Relaxed structures: Pm-3m TmMg(111) on Cmcm CaAg(010)

3 cells of TmMg(111) on 4 of CaAg(010), with [11-2] along [20-1]; the film is strained by +2.6% and +0.4% in the plane and −0.3% along its normal. The learned potential PET-MAD placed the film on the substrate, for up to three pairs of terminations. DFT then relaxed up to 6 Å on each side of the interface, with the rest of the substrate held and the rest of the film rigid, and the same atoms of each slab alone.

The interface (24 Ag, 24 Ca, 18 Mg and 18 Tm atoms), relaxed in r2SCAN+rVV10:
84
Lattice="7.9589 4.6953 0 -7.9589 4.6953 0 0 0 43.2" pbc="T T F"
Ca 0.002 1.175 7.504
Ca -3.978 5.87 7.504
Ca 0.002 5.87 7.504
Ca 3.981 5.87 7.504
Ag -5.971 3.523 8.278
Ag -1.992 3.523 8.278
Ag 1.988 3.523 8.278
Ag 5.967 3.523 8.278
Ag -1.99 1.174 9.897
Ag 1.99 1.174 9.897
Ag -1.99 5.869 9.897
Ag 1.99 5.869 9.897
Ca -3.983 3.521 10.66
Ca -0.003 3.521 10.66
Ca 3.976 3.521 10.66
Ca -0.003 8.216 10.66
Ca -1.99 1.174 13.067
Ca 1.99 1.174 13.067
Ca -1.99 5.869 13.067
Ca 1.99 5.869 13.067
Ag -3.979 3.522 13.842
Ag 0 3.522 13.842
Ag 3.979 3.522 13.842
Ag 0 8.217 13.842
Ag 0 1.174 15.491
Ag -3.979 5.869 15.491
Ag 0 5.869 15.491
Ag 3.979 5.869 15.491
Ca -5.969 3.521 16.267
Ca -1.99 3.522 16.267
Ca 1.99 3.522 16.267
Ca 5.969 3.522 16.267
Ca 0.071 1.179 18.65
Ca 3.921 5.874 18.649
Ca -3.906 5.862 18.745
Ca -0.063 5.861 18.746
Ag -5.923 3.513 19.448
Ag -1.984 3.476 19.426
Ag 1.96 3.512 19.449
Ag 5.976 3.57 19.379
Ag -1.98 1.191 21.023
Ag -5.758 5.851 21.119
Ag 1.798 5.851 21.114
Ca 3.973 3.71 21.763
Ca 0.026 8.403 21.76
Ca -4.036 3.273 21.978
Ca 0.077 3.277 21.975
Ag -1.972 6.197 22.82
Tm 5.987 5.733 24.023
Tm -4.817 5.926 23.994
Tm 0.882 5.925 23.992
Mg -1.968 4.242 24.791
Mg 3.324 4.278 25.07
Mg 0.699 8.973 25.065
Tm -1.967 7.319 25.765
Tm -4.551 2.756 25.974
Tm 0.616 2.755 25.972
Mg 5.992 5.76 27.139
Mg -4.648 5.878 27.123
Mg 0.717 5.877 27.123
Tm -1.966 4.259 28.092
Tm 3.329 4.268 28.187
Tm 0.698 8.964 28.185
Mg 0.687 2.68 29.212
Mg -1.966 7.376 29.212
Mg 3.34 7.376 29.212
Tm -4.619 5.811 30.288
Tm 0.687 5.811 30.288
Tm 5.993 5.811 30.288
Mg -1.961 4.228 31.331
Mg 3.345 4.228 31.331
Mg 0.692 8.923 31.331
Tm 0.692 2.648 32.495
Tm -1.961 7.343 32.495
Tm 3.345 7.343 32.495
Mg -4.611 5.77 33.733
Mg 0.695 5.77 33.733
Mg 6.001 5.77 33.733
Tm -1.959 4.184 34.507
Tm 3.347 4.184 34.507
Tm 0.694 8.88 34.507
Mg 0.694 2.591 35.541
Mg -1.959 7.286 35.541
Mg 3.347 7.286 35.541

The strained slab of Pm-3m TmMg(111) alone (18 Mg and 18 Tm atoms), relaxed in r2SCAN+rVV10:
36
Lattice="7.9589 4.6953 0 -7.9589 4.6953 0 0 0 25.6" pbc="T T F"
Tm -1.96 1.187 7.111
Tm -4.613 5.882 7.111
Tm 0.693 5.882 7.111
Mg -7.265 4.317 8.04
Mg -1.959 4.317 8.04
Mg 3.347 4.317 8.04
Tm -4.612 2.728 9.06
Tm 0.694 2.728 9.06
Tm -1.959 7.423 9.06
Mg -4.611 5.84 10.219
Mg 0.695 5.84 10.219
Mg 6.001 5.84 10.219
Tm -1.957 4.26 11.251
Tm 3.349 4.26 11.251
Tm 0.696 8.955 11.251
Mg 0.696 2.68 12.317
Mg -1.957 7.375 12.317
Mg 3.349 7.375 12.317
Tm -4.609 5.81 13.393
Tm 0.696 5.81 13.393
Tm 6.002 5.81 13.393
Mg -1.951 4.227 14.436
Mg 3.355 4.227 14.436
Mg 0.702 8.922 14.436
Tm 0.701 2.647 15.6
Tm -1.952 7.342 15.6
Tm 3.354 7.342 15.6
Mg -4.602 5.769 16.838
Mg 0.704 5.769 16.838
Mg 6.01 5.769 16.838
Tm -1.95 4.184 17.612
Tm 3.356 4.184 17.612
Tm 0.703 8.879 17.612
Mg 0.704 2.59 18.646
Mg -1.95 7.285 18.646
Mg 3.356 7.285 18.646

The interface (24 Ag, 24 Ca, 18 Mg and 18 Tm atoms), relaxed in r2SCAN+rVV10:
84
Lattice="7.9589 4.6953 0 -7.9589 4.6953 0 0 0 40.96" pbc="T T F"
Ca 0.002 1.175 6.509
Ca -3.978 5.87 6.509
Ca 0.002 5.87 6.509
Ca 3.981 5.87 6.509
Ag -5.971 3.523 7.283
Ag -1.992 3.523 7.283
Ag 1.988 3.523 7.283
Ag 5.967 3.523 7.283
Ag -1.99 1.174 8.901
Ag 1.99 1.174 8.901
Ag -1.99 5.869 8.901
Ag 1.99 5.869 8.901
Ca -3.983 3.521 9.665
Ca -0.003 3.521 9.665
Ca 3.976 3.521 9.665
Ca -0.003 8.216 9.665
Ca -1.99 1.174 12.072
Ca 1.99 1.174 12.072
Ca -1.99 5.869 12.072
Ca 1.99 5.869 12.072
Ag -3.979 3.522 12.847
Ag 0 3.522 12.847
Ag 3.979 3.522 12.847
Ag 0 8.217 12.847
Ag 0 1.174 14.496
Ag -3.979 5.869 14.496
Ag 0 5.869 14.496
Ag 3.979 5.869 14.496
Ca -5.969 3.521 15.272
Ca -1.99 3.522 15.272
Ca 1.99 3.522 15.272
Ca 5.969 3.522 15.272
Ca 3.983 5.953 17.643
Ca 0.079 1.159 17.712
Ca -0.079 5.86 17.708
Ca -3.982 5.808 17.832
Ag 1.977 3.528 18.342
Ag -1.976 8.213 18.358
Ag -1.941 3.528 18.552
Ag 1.944 8.233 18.562
Ag -1.882 1.174 20.037
Ag 1.889 5.882 20.029
Ca 3.971 3.732 20.538
Ag -5.874 5.632 20.537
Ag -2.083 5.643 20.498
Ca 0.306 3.396 20.882
Ca -0.311 8.074 20.918
Ca -3.96 3.198 21.142
Mg -3.943 6.239 22.684
Mg -1.432 1.442 22.752
Mg 1.503 6.127 22.751
Tm -6.518 4.762 23.681
Tm -1.374 4.767 23.689
Tm 4.024 4.681 23.962
Mg 1.306 3.183 24.528
Mg -1.226 7.877 24.551
Mg -3.944 3.132 24.668
Tm -1.274 1.58 25.818
Tm -3.944 6.292 25.811
Tm 1.354 6.268 25.817
Mg -6.584 4.68 26.885
Mg -1.3 4.686 26.889
Mg 4.021 4.72 27.001
Tm -3.941 3.114 27.917
Tm 1.365 3.114 27.917
Tm -1.288 7.809 27.917
Mg -1.288 1.549 28.993
Mg -3.941 6.244 28.993
Mg 1.365 6.244 28.993
Tm -6.595 4.664 30.094
Tm -1.289 4.664 30.094
Tm 4.017 4.664 30.094
Mg -3.937 3.088 31.186
Mg 1.369 3.088 31.186
Mg -1.284 7.784 31.186
Tm -1.28 1.512 32.334
Tm -3.933 6.207 32.334
Tm 1.373 6.207 32.334
Mg -6.581 4.627 33.366
Mg -1.275 4.627 33.366
Mg 4.031 4.627 33.366
Tm -3.931 3.048 34.344
Tm 1.375 3.048 34.344
Tm -1.278 7.743 34.344

The strained slab of Pm-3m TmMg(111) alone (18 Mg and 18 Tm atoms), relaxed in r2SCAN+rVV10:
36
Lattice="7.9589 4.6953 0 -7.9589 4.6953 0 0 0 25.6" pbc="T T F"
Mg -1.278 1.64 7.045
Mg 1.357 6.341 7.046
Mg -3.935 6.357 7.04
Tm -6.579 4.735 8.162
Tm -1.295 4.729 8.161
Tm 4.018 4.745 8.165
Mg -3.938 3.158 8.836
Mg 1.366 3.162 8.813
Mg -1.283 7.857 8.804
Tm -1.281 1.583 10.062
Tm -3.936 6.29 10.06
Tm 1.361 6.281 10.062
Mg -6.586 4.697 11.252
Mg -1.288 4.695 11.252
Mg 4.019 4.702 11.254
Tm -3.938 3.112 12.213
Tm 1.368 3.112 12.213
Tm -1.285 7.808 12.213
Mg -1.285 1.547 13.288
Mg -3.938 6.242 13.288
Mg 1.368 6.242 13.288
Tm -6.592 4.662 14.389
Tm -1.286 4.662 14.389
Tm 4.02 4.662 14.389
Mg -3.934 3.087 15.481
Mg 1.372 3.087 15.481
Mg -1.281 7.782 15.481
Tm -1.278 1.51 16.629
Tm -3.93 6.206 16.629
Tm 1.375 6.206 16.629
Mg -6.579 4.625 17.661
Mg -1.273 4.625 17.661
Mg 4.033 4.625 17.661
Tm -3.928 3.046 18.639
Tm 1.378 3.046 18.639
Tm -1.275 7.742 18.639
